Relaxed surfaces of PdPtCu (C2/m)

Miller indices refer to the conventional cell with roughly a = 4.7 Å, b = 8.1 Å, c = 4.7 Å, beta = 109.6°. A slab's termination, or an adsorbate's site, needn't be the most stable one. Unless it was free, the lattice is the bulk crystal's, which may come from another functional.

A (001) slab (8 Cu, 8 Pd and 8 Pt atoms), relaxed in r2SCAN with the first 12 atoms held:
24
Lattice="4.6999 0 0 -2.3499 4.072 0 0 0 29.6832" pbc="T T F"
Pd 0.021 0 11.541
Cu 2.371 1.372 11.541
Cu 0.021 2.7 11.541
Pd 1.595 0 13.741
Pt -0.755 1.37 13.741
Pt 1.595 2.702 13.741
Pd 3.169 0 15.942
Cu 0.819 1.372 15.942
Cu -1.531 2.7 15.942
Pd 0.042 0 18.142
Pt 2.392 1.37 18.142
Pt 0.042 2.702 18.142
Pd 1.57 0 7.063
Cu -0.77 1.376 7.208
Cu 1.58 2.696 7.208
Pd 3.136 0 9.339
Pt 0.796 1.368 9.344
Pt -1.554 2.704 9.344
Pd 1.63 0 20.338
Cu -0.746 1.354 20.338
Cu 1.604 2.718 20.338
Pt 0.809 1.373 22.495
Pt -1.541 2.699 22.495
Pd 3.191 0 22.579

A (100) slab (10 Cu, 10 Pd and 10 Pt atoms), relaxed in r2SCAN:
30
Lattice="4.6667 0 0 0 8.1441 0 0 0 23.1443" pbc="T T F"
Pd 4.615 0 7.093
Pd 2.322 4.072 7.123
Cu 2.307 1.401 7.23
Pt 0.011 2.721 7.183
Pt 0.011 5.423 7.183
Cu 2.307 6.743 7.23
Pd 1.544 0 9.352
Pt 3.889 1.362 9.36
Cu 1.539 2.713 9.367
Pd 3.841 4.072 9.396
Cu 1.539 5.431 9.367
Pt 3.889 6.782 9.36
Pd 3.103 0 11.572
Cu 0.77 1.37 11.572
Pt 3.103 2.688 11.572
Pd 0.77 4.072 11.572
Pt 3.103 5.457 11.572
Cu 0.77 6.774 11.572
Pd 2.366 4.072 13.748
Pd 4.662 0 13.792
Pt 2.318 1.362 13.784
Cu 0.001 2.713 13.777
Cu 0.001 5.431 13.777
Pt 2.318 6.782 13.784
Cu 3.899 1.401 15.914
Cu 3.899 6.743 15.914
Pt 1.529 2.721 15.961
Pd 3.884 4.072 16.022
Pt 1.529 5.423 15.961
Pd 1.591 0 16.051

A (13-1) slab (10 Cu, 10 Pd and 10 Pt atoms), relaxed in r2SCAN:
30
Lattice="5.4105 0 0 1.3096 7.033 0 0 0 23.1582" pbc="T T F"
Pd 1.343 0.802 7.131
Pd 4.036 0.793 7.146
Cu 2.68 3.15 7.213
Pt 5.389 3.16 7.164
Cu 1.313 5.456 7.215
Pt 4.043 5.457 7.19
Cu 2.7 1.548 9.357
Pt 5.412 1.559 9.376
Pd 1.324 3.912 9.39
Pd 4.035 3.915 9.415
Pt 2.666 6.265 9.356
Cu 5.372 6.282 9.355
Pd 0 0 11.579
Pd 2.705 0 11.579
Cu 1.34 2.342 11.552
Pt 4.047 2.343 11.562
Pt 2.673 4.69 11.596
Cu 5.38 4.691 11.607
Pd 2.685 3.118 13.743
Cu 1.348 0.751 13.803
Pt 4.054 0.768 13.802
Pd 5.396 3.121 13.768
Pt 1.308 5.474 13.782
Cu 4.02 5.485 13.801
Cu 5.407 1.577 15.943
Cu 4.04 3.883 15.946
Pt 2.677 1.576 15.968
Pt 1.331 3.873 15.995
Pd 2.684 6.24 16.012
Pd 5.377 6.231 16.027

A (110) slab (16 Cu, 16 Pd and 16 Pt atoms), relaxed in r2SCAN:
48
Lattice="4.6667 0 0 1.5635 9.272 0 0 0 29.852" pbc="T T F"
Pd 4.59 0.033 7.23
Cu 2.332 1.217 7.976
Cu 3.149 5.919 8.052
Pt 4.719 2.364 8.493
Pt 5.528 6.988 8.49
Pd 2.36 3.619 8.963
Pd 3.164 8.239 9.066
Pt 4.727 4.745 9.655
Pt 3.918 0.131 9.795
Cu 1.558 1.331 10.429
Cu 2.339 5.914 10.423
Pd 3.841 2.533 11.041
Pd 4.645 7.134 11.05
Cu 1.542 3.721 11.669
Cu 2.337 8.347 11.707
Pt 3.108 0.247 12.343
Pt 3.895 4.881 12.306
Pd 0.764 1.468 12.979
Pd 1.552 6.086 12.985
Pt 3.095 2.663 13.64
Pt 3.882 7.293 13.644
Cu 0.77 3.83 14.269
Cu 1.547 8.466 14.272
Pd 2.31 0.402 14.934
Pd 3.115 5.031 14.918
Cu 4.655 1.603 15.583
Cu 5.441 6.239 15.58
Pt 2.33 2.77 16.212
Pt 3.106 7.412 16.208
Pd 4.661 3.965 16.873
Pd 5.437 8.619 16.867
Pt 1.53 0.552 17.546
Pt 2.317 5.186 17.509
Cu 4.651 6.358 18.145
Cu 3.883 1.712 18.183
Pd 1.584 2.901 18.811
Pd 2.343 7.572 18.802
Cu 3.867 4.102 19.423
Cu 4.649 8.792 19.429
Pt 1.506 5.303 20.057
Pt 0.697 0.688 20.197
Pd 3.824 6.467 20.786
Pd 3.065 1.814 20.889
Pt 0.706 3.069 21.359
Pt 1.46 7.717 21.362
Cu 3.839 8.786 21.8
Cu 3.092 4.217 21.876
Pd 5.502 5.4 22.622

A (001) slab (4 Cu, 4 Pd and 4 Pt atoms), relaxed in RPBE with the first 6 atoms held:
12
Lattice="4.7765 0 0 -2.3882 4.1407 0 0 0 21.0119" pbc="T T F"
Pd 1.611 0 5.821
Cu -0.774 1.398 5.957
Cu 1.614 2.743 5.957
Pd 3.207 0 8.134
Pt 0.819 1.391 8.134
Pt -1.57 2.749 8.134
Pd 0.059 0 10.373
Cu 2.418 1.38 10.373
Cu 0.03 2.761 10.373
Pt -0.767 1.394 12.569
Pt 1.621 2.747 12.569
Pd 1.649 0 12.665

A (001) slab with O added as an adsorbate (12 Cu, 1 O, 12 Pd and 12 Pt atoms), relaxed in RPBE with the first 18 atoms held:
37
Lattice="-7.1647 4.1407 0 -7.1647 -4.1407 0 0 0 21.0119" pbc="T T F"
Pt -7.937 -2.746 5.929
Pt -10.325 -1.395 5.929
Pt -5.549 -1.395 5.929
Pd -12.685 0 5.851
Pd -7.909 0 5.851
Pd -3.132 0 5.851
Pt -10.325 1.395 5.929
Pt -5.549 1.395 5.929
Pt -7.937 2.746 5.929
Cu -9.519 -2.743 8.134
Cu -11.907 -1.397 8.134
Cu -7.131 -1.397 8.134
Pd -14.296 0 8.134
Pd -9.519 0 8.134
Pd -4.743 0 8.134
Cu -11.907 1.397 8.134
Cu -7.131 1.397 8.134
Cu -9.519 2.743 8.134
Pt -6.356 -2.756 10.41
Pt -8.733 -1.379 10.351
Pt -3.959 -1.377 10.384
Pd -11.126 -0.004 10.411
Pd -6.353 0.002 10.371
Pd -1.58 0.004 10.362
Pt -8.736 1.387 10.365
Pt -3.956 1.388 10.359
Pt -6.346 2.761 10.371
Cu -5.571 1.405 12.527
Cu -7.915 2.728 12.529
Cu -7.873 -2.71 12.605
Cu -10.34 -1.361 12.627
Cu -5.527 -1.391 12.561
Cu -10.319 1.396 12.559
Pd -12.704 0.004 12.714
Pd -3.172 -0.043 12.694
Pd -7.907 0.053 12.683
O -9.421 -2.645 13.704

A (001) slab with O added as an adsorbate (12 Cu, 1 O, 12 Pd and 12 Pt atoms), relaxed in RPBE with the first 18 atoms held:
37
Lattice="-7.1647 4.1407 0 -7.1647 -4.1407 0 0 0 21.0119" pbc="T T F"
Pt -7.937 -2.746 5.929
Pt -10.325 -1.395 5.929
Pt -5.549 -1.395 5.929
Pd -12.685 0 5.851
Pd -7.909 0 5.851
Pd -3.132 0 5.851
Pt -10.325 1.395 5.929
Pt -5.549 1.395 5.929
Pt -7.937 2.746 5.929
Cu -9.519 -2.743 8.134
Cu -11.907 -1.397 8.134
Cu -7.131 -1.397 8.134
Pd -14.296 0 8.134
Pd -9.519 0 8.134
Pd -4.743 0 8.134
Cu -11.907 1.397 8.134
Cu -7.131 1.397 8.134
Cu -9.519 2.743 8.134
Pd -1.59 0 10.349
Pt -6.36 -2.76 10.391
Pt -8.729 -1.392 10.387
Pt -3.962 -1.39 10.365
Pd -11.137 0 10.352
Pd -6.355 0 10.368
Pt -8.729 1.392 10.387
Pt -3.962 1.39 10.365
Pt -6.36 2.76 10.391
Cu -10.337 -1.368 12.525
Cu -5.528 -1.381 12.54
Cu -10.337 1.368 12.525
Cu -5.528 1.381 12.54
Cu -7.92 -2.699 12.65
Cu -7.92 2.699 12.65
Pd -12.638 0 12.697
Pd -7.911 0 12.68
Pd -3.17 0 12.727
O -1.353 0 13.738

A (001) slab with OH added as an adsorbate (12 Cu, 1 H, 1 O, 12 Pd and 12 Pt atoms), relaxed in RPBE with the first 18 atoms held:
38
Lattice="-7.1647 4.1407 0 -7.1647 -4.1407 0 0 0 21.0119" pbc="T T F"
Pt -7.937 -2.746 5.929
Pt -10.325 -1.395 5.929
Pt -5.549 -1.395 5.929
Pd -12.685 0 5.851
Pd -7.909 0 5.851
Pd -3.132 0 5.851
Pt -10.325 1.395 5.929
Pt -5.549 1.395 5.929
Pt -7.937 2.746 5.929
Cu -9.519 -2.743 8.134
Cu -11.907 -1.397 8.134
Cu -7.131 -1.397 8.134
Pd -14.296 0 8.134
Pd -9.519 0 8.134
Pd -4.743 0 8.134
Cu -11.907 1.397 8.134
Cu -7.131 1.397 8.134
Cu -9.519 2.743 8.134
Pt -6.353 -2.765 10.372
Pt -8.731 -1.393 10.393
Pt -3.964 -1.392 10.354
Pd -11.126 0 10.379
Pd -6.363 0 10.368
Pd -1.586 0 10.375
Pt -8.731 1.393 10.393
Pt -3.964 1.391 10.354
Pt -6.353 2.765 10.372
Cu -5.555 -1.384 12.523
Cu -5.555 1.384 12.523
Cu -8.008 -2.666 12.597
Cu -10.319 -1.399 12.554
Cu -10.319 1.398 12.554
Cu -8.008 2.666 12.597
Pd -12.571 0 12.703
Pd -7.942 0 12.703
Pd -3.259 0 12.67
O -0.289 0 13.848
H -0.446 -0.001 14.806

A (001) slab with OH added as an adsorbate (12 Cu, 1 H, 1 O, 12 Pd and 12 Pt atoms), relaxed in RPBE with the first 18 atoms held:
38
Lattice="-7.1647 4.1407 0 -7.1647 -4.1407 0 0 0 21.0119" pbc="T T F"
Pt -7.937 -2.746 5.929
Pt -10.325 -1.395 5.929
Pt -5.549 -1.395 5.929
Pd -12.685 0 5.851
Pd -7.909 0 5.851
Pd -3.132 0 5.851
Pt -10.325 1.395 5.929
Pt -5.549 1.395 5.929
Pt -7.937 2.746 5.929
Cu -9.519 -2.743 8.134
Cu -11.907 -1.397 8.134
Cu -7.131 -1.397 8.134
Pd -14.296 0 8.134
Pd -9.519 0 8.134
Pd -4.743 0 8.134
Cu -11.907 1.397 8.134
Cu -7.131 1.397 8.134
Cu -9.519 2.743 8.134
Pd -6.369 0.017 10.35
Pt -6.345 -2.75 10.359
Pt -8.734 -1.382 10.368
Pt -3.955 -1.393 10.376
Pd -11.133 0 10.376
Pd -1.582 0.005 10.376
Pt -8.756 1.389 10.415
Pt -3.965 1.382 10.358
Pt -6.351 2.775 10.402
Cu -7.914 -2.758 12.543
Cu -10.281 -1.483 12.52
Cu -5.58 -1.348 12.493
Cu -10.254 1.393 12.641
Cu -5.538 1.352 12.553
Cu -7.924 2.738 12.567
Pd -12.718 -0.086 12.711
Pd -7.894 -0.027 12.7
Pd -3.148 -0.001 12.684
O -11.34 0.792 14.168
H -4.579 -2.615 14.666
